Relaxed structures: Pnnm FeSe2(101) on F-43m GaAs(110)

2 cells of FeSe2(101) on 3 of GaAs(110), with [010] along [001]; the film is strained by +0.6% and −1.7% in the plane and +0.3% along its normal. The learned potential PET-MAD placed the film on the substrate, for up to three pairs of terminations. DFT then relaxed up to 6 Å on each side of the interface, with the rest of the substrate held and the rest of the film rigid, and the same atoms of each slab alone.

The strained slab of Pnnm FeSe2(101) alone (32 Fe and 64 Se atoms), relaxed in r2SCAN+rVV10:
96
Lattice="0 5.6497 0 -11.9848 0 0 0 0 34.56" pbc="T T F"
Se -10.39 1.356 6.695
Se -4.397 1.356 6.695
Se -7.393 2.682 6.695
Se -1.401 2.682 6.694
Fe -8.298 0.676 7.41
Fe -2.306 0.676 7.41
Fe -11.295 3.362 7.41
Fe -5.302 3.362 7.41
Se -9.089 4.181 7.805
Se -3.096 4.181 7.805
Se -6.092 5.506 7.806
Se -0.1 5.507 7.806
Se -8.339 1.356 9.537
Se -2.347 1.356 9.537
Se -11.336 2.682 9.537
Se -5.343 2.682 9.537
Fe -6.204 0.611 10.121
Fe -0.212 0.611 10.121
Fe -9.201 3.427 10.119
Fe -3.209 3.427 10.119
Se -7.023 4.173 10.728
Se -1.03 4.173 10.728
Se -10.018 5.515 10.728
Se -4.026 5.515 10.728
Se -6.225 1.34 12.365
Se -0.233 1.34 12.365
Se -9.226 2.699 12.362
Se -3.233 2.699 12.362
Fe -10.041 0.605 12.979
Fe -4.049 0.605 12.979
Fe -7.05 3.43 12.977
Fe -1.057 3.43 12.977
Se -10.864 4.16 13.59
Se -4.872 4.16 13.59
Se -7.868 5.519 13.593
Se -1.876 5.519 13.593
Se -10.065 1.34 15.233
Se -4.073 1.34 15.233
Se -7.073 2.699 15.231
Se -1.081 2.699 15.231
Fe -7.889 0.605 15.847
Fe -1.896 0.605 15.847
Fe -10.889 3.43 15.846
Fe -4.897 3.43 15.846
Se -8.712 4.16 16.458
Se -2.72 4.16 16.458
Se -11.708 5.519 16.461
Se -5.716 5.519 16.461
Se -7.913 1.34 18.101
Se -1.92 1.34 18.101
Se -10.913 2.699 18.099
Se -4.921 2.699 18.099
Fe -11.729 0.605 18.715
Fe -5.736 0.605 18.715
Fe -8.737 3.43 18.714
Fe -2.745 3.43 18.714
Se -6.559 4.16 19.326
Se -0.567 4.16 19.326
Se -9.555 5.519 19.329
Se -3.563 5.519 19.329
Se -11.753 1.34 20.969
Se -5.76 1.34 20.969
Se -8.761 2.699 20.967
Se -2.768 2.699 20.967
Fe -9.576 0.605 21.583
Fe -3.584 0.605 21.583
Fe -6.584 3.43 21.582
Fe -0.592 3.43 21.582
Se -10.399 4.16 22.194
Se -4.407 4.16 22.194
Se -7.403 5.519 22.198
Se -1.411 5.519 22.198
Se -9.605 1.344 23.83
Se -3.612 1.344 23.83
Se -6.609 2.686 23.828
Se -0.617 2.686 23.828
Fe -7.431 0.601 24.446
Fe -1.439 0.601 24.446
Fe -10.43 3.428 24.446
Fe -4.438 3.428 24.446
Se -8.278 4.17 25.012
Se -2.286 4.17 25.012
Se -11.275 5.508 25.011
Se -5.282 5.508 25.011
Se -7.574 1.348 26.756
Se -1.582 1.348 26.756
Se -10.569 2.679 26.753
Se -4.577 2.679 26.753
Fe -11.357 0.528 27.138
Fe -5.365 0.528 27.138
Fe -8.362 3.501 27.14
Fe -2.369 3.501 27.14
Se -6.23 4.164 27.87
Se -0.237 4.164 27.87
Se -9.228 5.512 27.872
Se -3.236 5.512 27.872
